Relaxed structures from a DFT study of Ge on Si's site next to a vacancy of Si in Si (Fd-3m)

They can include metastable forms and reference structures, such as a clean host or a free molecule. Learned potentials proposed many of the starting structures, and made any amorphous part.

A periodic cell (GeSi254, charge -1, net moment 1 μB), relaxed in r2SCAN:
255
Lattice="-10.8885 10.8885 10.8885 10.8885 -10.8885 10.8885 10.8885 10.8885 -10.8885" pbc="T T T"
Si 10.925 8.163 -8.163
Si 8.186 10.88 -8.169
Si 9.544 6.811 -6.808
Si 6.814 9.532 -6.803
Si 10.887 5.443 -5.433
Si 13.581 8.137 -5.371
Si 8.175 8.165 -5.444
Si 5.448 10.891 -5.44
Si 9.523 4.079 -4.082
Si 14.969 4.096 -4.083
Si 6.808 6.804 -4.085
Si 4.082 9.527 -4.082
Si 9.54 9.525 -4.083
Si 6.812 12.257 -4.08
Si 12.228 6.784 -4.03
Si 16.334 2.727 -2.723
Si 2.719 5.425 -2.718
Si 8.159 5.436 -2.718
Si 13.607 5.429 -2.694
Si 5.443 8.162 -2.722
Si 10.872 8.163 -2.694
Si 2.722 10.892 -2.722
Si 8.171 10.89 -2.723
Si 5.446 13.628 -2.718
Si 6.797 4.065 -1.366
Si 4.082 6.794 -1.363
Si 6.804 9.527 -1.363
Si 4.083 12.259 -1.363
Si 1.369 14.988 -1.365
Si 1.378 4.046 -1.343
Si 12.241 4.067 -1.347
Si 9.511 6.798 -1.347
Si 14.974 6.799 -1.345
Si 12.242 9.53 -1.345
Si 2.757 2.657 -0.003
Si 8.123 2.679 0.008
Si 13.606 2.708 0.009
Si 0.016 5.42 0
Si 5.438 5.425 0.001
Si 10.872 5.429 0.008
Si 16.341 5.432 0.007
Si 2.722 8.16 -0.005
Si 8.152 8.162 0.009
Si 13.606 8.162 0.009
Si 0.012 10.891 0.008
Si 5.443 10.893 -0.004
Si 10.876 10.897 0.007
Si 2.728 13.627 0.001
Si 0.035 16.369 0.004
Si 6.725 1.281 1.315
Si 1.431 17.764 1.326
Si 9.492 -1.355 1.363
Si 1.576 1.149 1.39
Si 12.237 1.348 1.364
Si 17.707 1.351 1.36
Si -1.286 4.008 1.367
Si 4.089 4.048 1.363
Si 9.5 4.057 1.354
Si 14.973 4.072 1.363
Si 1.37 6.791 1.36
Si 6.792 6.794 1.364
Si 12.24 6.796 1.362
Si -1.351 9.524 1.364
Si 4.083 9.526 1.356
Si 9.516 9.529 1.363
Si 1.372 12.259 1.364
Si 6.795 12.263 1.36
Si -1.339 14.994 1.357
Si 4.077 15.003 1.364
Si -1.331 20.41 1.364
Si 10.866 -2.712 2.718
Si 16.336 -2.713 2.722
Si 5.093 -2.382 2.745
Si 3.061 -0.351 2.745
Si 8.124 0.01 2.719
Si 13.605 -0.008 2.723
Si 0.125 2.598 2.703
Si 5.454 2.68 2.719
Si 10.874 2.713 2.721
Si 16.34 2.709 2.719
Si -2.674 5.396 2.716
Si 2.732 5.422 2.718
Si 8.157 5.43 2.721
Si 13.608 5.436 2.719
Si 0.011 8.157 2.719
Si 5.435 8.161 2.723
Si 10.88 8.164 2.719
Si -2.716 10.889 2.72
Si 2.731 10.892 2.722
Si 8.153 10.896 2.719
Si 0.008 13.622 2.721
Si 5.435 13.63 2.72
Si -2.712 16.341 2.721
Si 2.719 16.369 2.725
Si 9.492 -4.064 4.077
Si 14.97 -4.075 4.079
Si 4.054 -4.028 4.099
Si 1.416 -1.39 4.099
Si 12.239 -1.366 4.086
Si 6.744 -1.33 4.089
Si -1.327 1.342 4.078
Si 4.114 1.3 4.089
Si 9.508 1.353 4.081
Si 14.971 1.354 4.08
Si 1.38 4.048 4.077
Si -4.069 4.067 4.076
Si 6.797 4.064 4.081
Si 12.242 4.075 4.076
Si -1.347 6.79 4.077
Si 4.078 6.795 4.086
Si 9.518 6.798 4.076
Si 14.973 6.799 4.075
Si 1.369 9.526 4.079
Si 6.798 9.528 4.08
Si 12.243 9.529 4.075
Si -1.354 12.255 4.077
Si 4.087 12.258 4.086
Si -4.079 14.979 4.077
Si 1.366 14.989 4.081
Si 5.429 -5.414 5.44
Si 10.866 -5.433 5.436
Si 8.129 -2.708 5.434
Si 13.605 -2.725 5.448
Si 0.03 -0.015 5.44
Si 10.878 0.001 5.444
Si -2.702 2.711 5.436
Si 2.736 2.685 5.434
Si 13.609 2.718 5.439
Si 0.01 5.423 5.436
Si 5.444 5.434 5.444
Si 10.886 5.442 5.436
Si 16.341 5.434 5.429
Si -2.714 8.158 5.431
Si 2.719 8.161 5.448
Si 8.162 8.165 5.439
Si 0.005 10.888 5.436
Si 5.446 10.892 5.449
Si 10.878 10.897 5.429
Si -2.721 13.612 5.435
Si 2.721 13.62 5.444
Si 5.47 0.027 5.514
Si 8.166 2.722 5.454
Si 9.526 -6.805 6.807
Si 6.799 -4.078 6.813
Si 12.242 -4.092 6.809
Si 4.082 -1.362 6.83
Si 9.51 -1.36 6.802
Si 1.366 1.355 6.813
Si 12.246 1.361 6.804
Si -1.361 4.082 6.807
Si 4.084 4.067 6.802
Si 9.53 4.086 6.807
Si 14.971 4.085 6.795
Si -4.083 6.801 6.786
Si 1.352 6.798 6.809
Si 6.805 6.802 6.804
Si 12.249 6.805 6.788
Si -1.361 9.529 6.793
Si 4.082 9.527 6.806
Si 9.528 9.527 6.795
Si -4.081 12.252 6.788
Si 1.359 12.253 6.803
Si 6.812 12.256 6.808
Si 6.825 1.381 6.855
Si -5.432 8.167 8.144
Si -2.732 10.883 8.149
Si -5.45 13.601 8.149
Si 8.165 -5.444 8.168
Si 5.444 -2.723 8.186
Si 10.88 -2.725 8.163
Si 2.721 0 8.186
Si 8.18 0.002 8.192
Si 0 2.722 8.168
Si 5.446 2.736 8.192
Si 10.895 2.73 8.171
Si 2.719 5.437 8.163
Si -2.728 5.451 8.163
Si 8.174 5.451 8.171
Si 13.614 5.457 8.152
Si -0.02 8.164 8.17
Si 5.447 8.166 8.166
Si 10.901 8.17 8.152
Si 2.717 10.888 8.166
Si 8.184 10.89 8.17
Si -0.009 13.603 8.171
Si 9.564 -9.544 9.543
Si 6.817 -6.814 9.534
Si 9.535 -4.096 9.534
Si 6.811 -1.364 9.543
Si 12.248 -1.362 9.524
Si -1.37 1.374 9.534
Si 4.08 1.367 9.543
Si 9.542 1.367 9.541
Si -4.1 4.12 9.543
Si 1.348 4.091 9.534
Si 6.811 4.098 9.541
Si -6.824 6.842 9.51
Si -1.399 6.822 9.545
Si 4.081 6.804 9.524
Si 9.543 6.814 9.524
Si -9.491 9.509 9.51
Si 1.349 9.527 9.526
Si 6.814 9.528 9.526
Si -4.118 9.562 9.506
Si -6.771 12.215 9.506
Si -1.38 12.242 9.522
Si 4.082 12.249 9.525
Si 8.19 -8.183 10.889
Si 8.177 -2.732 10.896
Si 5.447 0.003 10.897
Si -2.74 2.746 10.889
Si 2.712 2.733 10.896
Si 8.18 2.736 10.895
Si -5.473 5.506 10.894
Si -0.024 5.46 10.888
Si 5.446 5.457 10.897
Si -2.788 8.202 10.886
Si 2.715 8.167 10.884
Si 8.182 8.172 10.889
Si -8.05 8.283 10.901
Si -10.828 10.86 10.894
Si -0.02 10.883 10.889
Si 5.449 10.887 10.884
Ge -5.684 10.649 10.989
Si 1.346 6.815 12.249
Si 4.082 9.528 12.244
Si 6.833 -4.112 12.255
Si 4.082 -1.361 12.254
Si 1.332 1.389 12.255
Si 6.813 1.369 12.252
Si 4.08 4.093 12.252
Si -1.437 4.159 12.255
Si 6.814 6.817 12.252
Si -4.296 7.021 12.279
Si 5.457 -2.736 13.606
Si 2.708 0.013 13.606
Si 5.444 2.729 13.608
Si -0.049 2.77 13.605
Si 2.713 5.456 13.608
Si -2.847 5.569 13.592
Si 6.81 -1.364 14.964
Si -1.378 1.376 14.964
Si 4.08 1.366 14.964
Si -4.102 4.118 14.966
Si 1.345 4.097 14.966
Si 2.724 -2.72 16.319
Si 5.443 -0.001 16.32
Si -2.733 2.743 16.324
Si 2.713 2.731 16.32
Si 5.443 5.45 16.325
Si 4.083 -1.361 17.681
Si 1.357 1.361 17.675
Si 4.084 4.083 17.682
Si 2.722 0.012 19.032
Si 0.006 2.716 19.052

A periodic cell (GeSi254, charge +1, net moment 1 μB), relaxed in DD-r2SCAN (8.5% exact exchange):
255
Lattice="-10.8755 10.8755 10.8755 10.8755 -10.8755 10.8755 10.8755 10.8755 -10.8755" pbc="T T T"
Si 9.513 9.507 -9.503
Si 8.153 10.873 -8.154
Si 14.942 6.792 -6.789
Si 12.208 9.488 -6.8
Si 9.512 12.224 -6.789
Si 6.795 14.953 -6.794
Si 8.152 8.154 -5.439
Si 13.582 8.156 -5.444
Si 10.876 10.863 -5.445
Si 14.955 4.076 -4.076
Si 6.794 6.797 -4.08
Si 12.228 6.792 -4.078
Si 9.511 9.509 -4.079
Si 6.795 12.236 -4.077
Si 4.078 14.968 -4.064
Si 5.447 2.729 -2.73
Si 16.317 2.716 -2.715
Si 2.725 5.433 -2.712
Si 8.161 5.442 -2.725
Si 13.595 5.434 -2.718
Si 5.438 8.164 -2.725
Si 10.875 8.156 -2.721
Si 2.718 10.877 -2.72
Si 8.154 10.876 -2.719
Si 5.435 13.598 -2.715
Si 2.711 16.333 -2.698
Si 14.954 1.358 -1.359
Si 1.357 4.073 -1.35
Si 6.804 4.085 -1.366
Si 12.235 4.076 -1.359
Si 4.078 6.809 -1.366
Si 9.517 6.798 -1.36
Si 14.954 6.794 -1.361
Si 6.795 9.517 -1.359
Si 4.077 12.235 -1.359
Si 9.513 12.235 -1.361
Si 5.437 0.04 0.012
Si 10.88 0 0
Si 2.758 2.719 0.012
Si 8.179 2.732 -0.017
Si 13.596 2.718 0.001
Si 19.038 2.71 0.011
Si 0.007 5.435 0.008
Si 10.881 5.442 -0.002
Si 5.45 5.462 -0.017
Si 2.718 8.161 0
Si 8.161 8.162 -0.002
Si 5.436 10.877 0
Si 2.716 13.593 -0.001
Si 5.428 16.319 0.01
Si 0.05 -0.024 0.056
Si 6.831 1.379 1.344
Si 4.098 4.114 1.343
Si 9.521 -1.358 1.362
Si 4.089 -1.297 1.382
Si 1.429 1.368 1.387
Si 12.237 1.358 1.361
Si 17.669 1.355 1.364
Si -1.338 4.058 1.358
Si 9.525 4.084 1.358
Si 14.953 4.078 1.359
Si 1.36 6.803 1.362
Si 6.803 6.807 1.358
Si 12.238 6.799 1.358
Si 4.077 9.518 1.361
Si 9.518 9.519 1.358
Si 1.354 12.234 1.355
Si 6.797 12.235 1.359
Si 4.074 14.95 1.364
Si 1.349 17.669 1.372
Si 8.162 0.003 2.716
Si 13.595 -0.002 2.721
Si 5.453 2.736 2.668
Si 10.879 2.72 2.719
Si 16.311 2.72 2.72
Si -2.706 5.424 2.726
Si 2.722 5.444 2.716
Si 8.156 5.438 2.712
Si 13.595 5.439 2.718
Si -0.003 8.16 2.719
Si 5.439 8.161 2.719
Si 10.874 8.156 2.716
Si 2.716 10.877 2.721
Si 8.157 10.876 2.718
Si -0.003 13.592 2.716
Si 5.439 13.592 2.72
Si 2.716 16.309 2.721
Si -0.016 19.016 2.729
Si 5.409 -2.688 2.753
Si 0.032 2.691 2.752
Ge 3.999 1.285 3.887
Si 6.815 -1.364 4.082
Si 12.236 -1.363 4.081
Si 17.668 -1.362 4.079
Si 9.521 1.359 4.077
Si 14.953 1.364 4.082
Si 1.354 4.097 4.083
Si 6.796 4.078 4.076
Si 12.236 4.081 4.08
Si -1.364 6.803 4.079
Si 4.077 6.803 4.077
Si 9.515 6.797 4.079
Si 1.355 9.517 4.081
Si 6.799 9.518 4.08
Si 12.233 9.514 4.077
Si -1.361 12.234 4.076
Si 4.083 12.234 4.082
Si 1.357 14.949 4.079
Si 6.796 14.952 4.082
Si -1.375 17.657 4.084
Si 5.439 -5.441 5.441
Si 8.166 -2.729 5.444
Si 13.596 -2.723 5.441
Si 5.393 -0.034 5.385
Si 10.878 -0.001 5.438
Si 16.311 0.003 5.437
Si -2.721 2.72 5.441
Si 2.683 2.678 5.387
Si 8.15 2.713 5.428
Si 13.593 2.728 5.446
Si -5.44 5.442 5.442
Si -0.01 5.449 5.444
Si 5.431 5.432 5.428
Si 10.872 5.436 5.438
Si -2.726 8.161 5.441
Si 2.717 8.159 5.438
Si 8.155 8.154 5.438
Si 13.592 8.156 5.437
Si -0.005 10.877 5.441
Si 5.447 10.875 5.446
Si 10.874 10.874 5.437
Si -2.719 13.593 5.434
Si 2.722 13.593 5.437
Si -0.003 16.308 5.437
Si 9.519 -6.801 6.803
Si 6.798 -4.082 6.799
Si 12.234 -4.084 6.802
Si 4.066 -1.368 6.789
Si 9.517 -1.361 6.797
Si 14.952 -1.356 6.794
Si 1.35 1.348 6.79
Si 6.761 1.356 6.756
Si 12.235 1.361 6.798
Si 4.075 4.045 6.758
Si -1.363 4.08 6.798
Si 9.51 4.075 6.793
Si -4.083 6.8 6.803
Si 1.358 6.8 6.797
Si 6.794 6.792 6.794
Si 12.233 6.798 6.799
Si -1.365 9.515 6.802
Si 4.08 9.516 6.798
Si 9.517 9.515 6.799
Si -4.078 12.235 6.792
Si 1.363 12.234 6.794
Si 6.811 12.235 6.812
Si -1.36 14.95 6.796
Si 8.134 -0.005 8.132
Si 5.427 2.708 8.142
Si 2.714 5.417 8.133
Si 10.884 -8.165 8.166
Si 8.16 -5.442 8.161
Si 5.435 -2.722 8.153
Si 10.877 -2.721 8.16
Si 2.716 -0.003 8.151
Si -0.004 2.717 8.153
Si 10.871 2.718 8.153
Si -2.724 5.441 8.161
Si 8.152 5.434 8.153
Si -5.446 8.165 8.165
Si -0.003 8.159 8.16
Si 5.437 8.152 8.153
Si 10.872 8.153 8.158
Si -8.155 10.878 8.155
Si -2.725 10.883 8.163
Si 2.72 10.875 8.156
Si 8.177 10.869 8.179
Si 0.006 13.594 8.151
Si 6.802 -6.801 9.52
Si 9.517 -4.081 9.518
Si 1.358 -1.36 9.514
Si 6.792 -1.362 9.51
Si 12.234 -1.357 9.515
Si 4.073 1.355 9.512
Si 9.5 1.359 9.5
Si -4.083 4.083 9.52
Si 1.356 4.074 9.51
Si 6.791 4.072 9.505
Si 12.23 4.077 9.518
Si -6.797 6.827 9.549
Si -1.363 6.799 9.518
Si 4.078 6.782 9.501
Si 9.513 6.794 9.516
Si -9.515 9.518 9.513
Si -4.085 9.513 9.525
Si 1.361 9.515 9.516
Si 6.796 9.512 9.518
Si -6.788 12.245 9.497
Si -1.348 12.235 9.509
Si 9.547 -9.515 9.55
Si 5.44 -5.441 10.876
Si 2.72 -2.719 10.873
Si 8.157 -2.721 10.874
Si 0 0.002 10.873
Si 5.436 -0.001 10.872
Si 10.865 0 10.866
Si -2.723 2.722 10.876
Si 2.717 2.718 10.872
Si 8.151 2.716 10.868
Si -0.002 5.438 10.874
Si 5.435 5.433 10.868
Si 10.872 5.436 10.875
Si 2.719 8.147 10.866
Si -8.182 8.204 10.929
Si -2.722 8.163 10.884
Si 8.156 8.154 10.875
Si 5.436 10.873 10.875
Si 6.806 -4.088 12.233
Si 4.081 -1.363 12.232
Si 9.513 -1.358 12.232
Si 1.356 1.362 12.232
Si 6.795 1.358 12.232
Si -1.37 4.087 12.233
Si 4.077 4.076 12.232
Si 9.511 4.076 12.232
Si -4.099 6.818 12.233
Si 1.36 6.795 12.232
Si 6.795 6.793 12.232
Si 4.077 9.511 12.231
Si 5.443 -2.725 13.594
Si 2.716 -0.003 13.592
Si 8.154 0 13.592
Si -0.006 2.724 13.594
Si 5.433 2.714 13.591
Si 2.719 5.436 13.592
Si 8.146 5.427 13.592
Si -2.732 5.45 13.602
Si 0.003 8.154 13.595
Si 5.436 8.154 13.591
Si 4.078 -4.078 14.953
Si 6.795 -1.359 14.952
Si -1.36 1.36 14.954
Si 4.075 1.356 14.951
Si 1.36 4.077 14.952
Si 6.79 4.071 14.953
Si -1.355 6.793 14.955
Si 4.077 6.796 14.951
Si 5.436 0 16.311
Si -2.715 2.716 16.318
Si 2.718 2.718 16.311
Si 0.004 5.431 16.317
Si 5.436 5.438 16.31
Si 4.076 -1.358 17.67
Si 1.36 1.357 17.67
Si 4.077 4.08 17.668

A periodic cell (GeSi254), relaxed in DD-r2SCAN (8.5% exact exchange):
255
Lattice="-10.8755 10.8755 10.8755 10.8755 -10.8755 10.8755 10.8755 10.8755 -10.8755" pbc="T T T"
Si 10.849 8.174 -8.152
Si 9.499 6.802 -6.791
Si 12.169 9.538 -6.759
Si 9.475 12.235 -6.797
Si 10.876 5.456 -5.435
Si 8.121 8.139 -5.428
Si 10.785 10.85 -5.408
Si 5.424 10.863 -5.423
Si 8.124 13.595 -5.437
Si 4.072 4.064 -4.063
Si 9.517 4.086 -4.072
Si 14.948 4.094 -4.092
Si 6.778 6.775 -4.061
Si 12.243 6.829 -4.086
Si 9.453 9.496 -4.051
Si 6.774 12.235 -4.067
Si 4.074 14.981 -4.051
Si 4.078 9.488 -4.049
Si 5.435 2.711 -2.697
Si 10.878 2.723 -2.717
Si 2.719 5.423 -2.696
Si 8.148 5.428 -2.7
Si 13.594 5.46 -2.733
Si 5.427 8.111 -2.671
Si 10.862 8.16 -2.72
Si 2.725 10.868 -2.703
Si 8.118 10.869 -2.696
Si 5.427 13.603 -2.704
Si 2.725 16.358 -2.674
Si 9.525 1.356 -1.35
Si 20.374 1.365 -1.355
Si 12.243 4.09 -1.368
Si 9.513 6.794 -1.354
Si 9.501 12.231 -1.364
Si 4.076 1.36 -1.324
Si 1.368 4.07 -1.327
Si 6.796 4.06 -1.327
Si 4.081 6.726 -1.286
Si 1.367 9.504 -1.346
Si 6.776 9.501 -1.333
Si 4.076 12.236 -1.343
Si 1.374 14.97 -1.335
Si 21.725 0.004 0.017
Si 8.171 2.716 0.024
Si 13.601 2.727 -0.012
Si 18.996 2.728 -0.017
Si 10.885 5.442 -0.002
Si 2.718 8.133 0.02
Si 8.147 8.14 0.012
Si 0.002 10.873 0.001
Si 5.426 10.869 0.02
Si 2.725 13.602 0.019
Si 8.149 13.598 0.002
Si 0.004 16.331 0.012
Si 5.44 0.019 0.053
Si 2.72 2.706 0.056
Si 5.429 5.326 0.114
Si 14.954 4.108 1.332
Si 12.243 6.81 1.348
Si 20.361 -1.356 1.363
Si 6.84 1.339 1.405
Si 1.294 1.397 1.382
Si 12.253 1.36 1.351
Si 17.65 1.361 1.35
Si 9.54 4.077 1.363
Si 1.367 6.763 1.373
Si 6.796 6.767 1.38
Si 4.072 9.502 1.376
Si 9.518 9.512 1.353
Si 1.357 12.237 1.365
Si 6.794 12.235 1.366
Si 4.079 14.969 1.376
Si 1.355 17.702 1.38
Si 4.06 -1.194 1.525
Si 4.116 3.885 1.554
Si 5.44 -2.666 2.739
Si 8.24 -0.025 2.694
Si 13.604 -0.012 2.707
Si 18.998 0 2.719
Si -0.091 2.749 2.693
Si 10.904 2.72 2.719
Si 16.299 2.733 2.707
Si 2.721 5.379 2.738
Si 8.172 5.417 2.724
Si 13.601 5.453 2.712
Si 0.001 8.14 2.719
Si 5.435 8.136 2.729
Si 10.878 8.157 2.717
Si -2.717 10.874 2.715
Si 2.712 10.871 2.726
Si 8.159 10.872 2.718
Si -0.006 13.6 2.718
Si 5.439 13.601 2.727
Si 2.717 16.335 2.729
Ge 2.661 0.3 3.019
Si 5.509 2.428 3.015
Si 9.525 -4.069 4.075
Si 4.076 -4.043 4.079
Si 12.253 -1.368 4.079
Si 17.65 -1.369 4.08
Si 6.84 -1.314 4.058
Si 9.553 1.36 4.08
Si 14.952 1.36 4.079
Si 1.309 4.041 4.058
Si 6.841 4.036 4.1
Si 12.253 4.089 4.08
Si 17.65 4.089 4.079
Si -1.375 6.792 4.075
Si 4.076 6.764 4.08
Si 9.525 6.79 4.084
Si 1.353 9.506 4.081
Si 6.799 9.506 4.076
Si -1.362 12.236 4.079
Si 4.075 12.236 4.079
Si 1.353 14.966 4.077
Si 5.509 0.296 5.147
Si 2.639 2.465 5.184
Si 5.435 -5.416 5.43
Si 10.878 -5.436 5.442
Si 2.72 -2.663 5.425
Si 8.171 -2.695 5.435
Si 13.601 -2.731 5.446
Si 10.904 0 5.44
Si -0.023 5.419 5.436
Si 5.435 5.381 5.42
Si 10.907 5.457 5.446
Si 2.718 8.137 5.429
Si 8.152 8.14 5.439
Si -2.727 8.159 5.442
Si -5.436 10.884 5.445
Si -0.005 10.872 5.44
Si 5.438 10.87 5.431
Si 10.869 10.874 5.444
Si -2.717 13.597 5.443
Si 2.712 13.601 5.433
Si 8.24 2.746 5.465
Si 13.603 2.732 5.451
Si 4.116 -1.165 6.604
Si 4.042 3.902 6.621
Si 9.517 -6.791 6.805
Si 12.243 -4.087 6.809
Si 6.796 -4.047 6.779
Si 9.54 -1.356 6.796
Si 1.309 1.339 6.76
Si 6.841 1.381 6.755
Si 12.253 1.361 6.808
Si -1.389 4.077 6.796
Si 9.572 4.101 6.82
Si -4.091 6.81 6.81
Si 1.355 6.769 6.779
Si 6.786 6.764 6.786
Si 12.249 6.821 6.814
Si -6.796 9.532 6.812
Si -1.364 9.512 6.803
Si 4.079 9.503 6.783
Si 9.51 9.51 6.803
Si -4.076 12.239 6.809
Si 1.357 12.235 6.794
Si 6.793 12.237 6.792
Si 5.429 -2.606 8.045
Si 8.148 -5.419 8.147
Si 2.721 0.019 8.098
Si 8.172 0.005 8.136
Si -0.023 2.717 8.139
Si 5.435 2.701 8.101
Si 2.72 5.335 8.054
Si 0.004 8.141 8.147
Si 5.433 8.134 8.139
Si 2.725 10.87 8.14
Si 5.427 13.602 8.14
Si 10.876 -8.154 8.175
Si 10.885 -2.721 8.161
Si 10.907 2.727 8.176
Si -2.734 5.442 8.161
Si 8.165 5.436 8.155
Si -5.442 8.176 8.181
Si 10.879 8.168 8.174
Si -8.158 10.886 8.178
Si -2.721 10.876 8.173
Si 8.147 10.873 8.155
Si 4.081 -4.005 9.445
Si 4.071 6.73 9.449
Si 6.778 -6.78 9.494
Si 9.513 -4.073 9.513
Si 1.367 -1.346 9.482
Si 6.796 -1.339 9.486
Si 4.076 1.36 9.483
Si 9.525 1.364 9.51
Si -4.091 4.091 9.529
Si 1.355 4.06 9.488
Si 6.786 4.067 9.484
Si -1.36 6.794 9.513
Si 9.514 6.802 9.521
Si -9.52 9.536 9.546
Si -4.085 9.529 9.547
Si 1.374 9.502 9.494
Si 6.784 9.505 9.505
Si 4.076 12.236 9.502
Si -6.804 6.865 9.584
Si 5.427 -5.39 10.83
Si 2.725 8.113 10.833
Si 10.862 -5.439 10.879
Si 2.718 -2.7 10.852
Si 8.147 -2.707 10.859
Si 0.001 0 10.859
Si 5.435 0.01 10.855
Si 2.718 2.71 10.856
Si 8.152 2.72 10.859
Si 0.004 5.428 10.86
Si 5.433 5.42 10.853
Si -5.442 5.462 10.895
Si -2.709 8.16 10.879
Si 8.142 8.154 10.873
Si 0.031 10.869 10.858
Si 5.427 10.869 10.862
Si -8.155 8.261 10.98
Si 9.453 -6.77 12.215
Si 6.776 -4.052 12.22
Si 9.518 -1.366 12.231
Si 4.072 -1.343 12.221
Si 1.353 1.362 12.225
Si 6.799 1.357 12.225
Si -1.364 4.084 12.232
Si 4.079 4.064 12.222
Si 9.51 4.084 12.229
Si -4.085 6.828 12.248
Si 1.374 6.775 12.221
Si 6.784 6.786 12.224
Si -1.303 9.495 12.214
Si 4.074 9.49 12.209
Si 8.118 -5.416 13.588
Si 5.426 -2.699 13.588
Si 2.712 0.007 13.59
Si -0.005 2.721 13.591
Si 5.438 2.712 13.59
Si 2.725 5.421 13.589
Si 8.147 5.436 13.592
Si -2.721 5.454 13.596
Si 0.031 8.139 13.589
Si 5.427 8.143 13.588
Si 4.076 -4.062 14.955
Si 1.357 -1.354 14.956
Si 6.794 -1.353 14.954
Si -1.362 1.36 14.955
Si 4.075 1.36 14.955
Si -4.076 4.09 14.958
Si 1.357 4.075 14.954
Si 6.793 4.073 14.956
Si 4.076 6.783 14.955
Si 5.427 -5.423 16.322
Si 2.725 -2.7 16.321
Si -2.717 2.724 16.316
Si 2.712 2.713 16.32
Si 5.427 5.421 16.322
Si 1.353 1.358 17.685
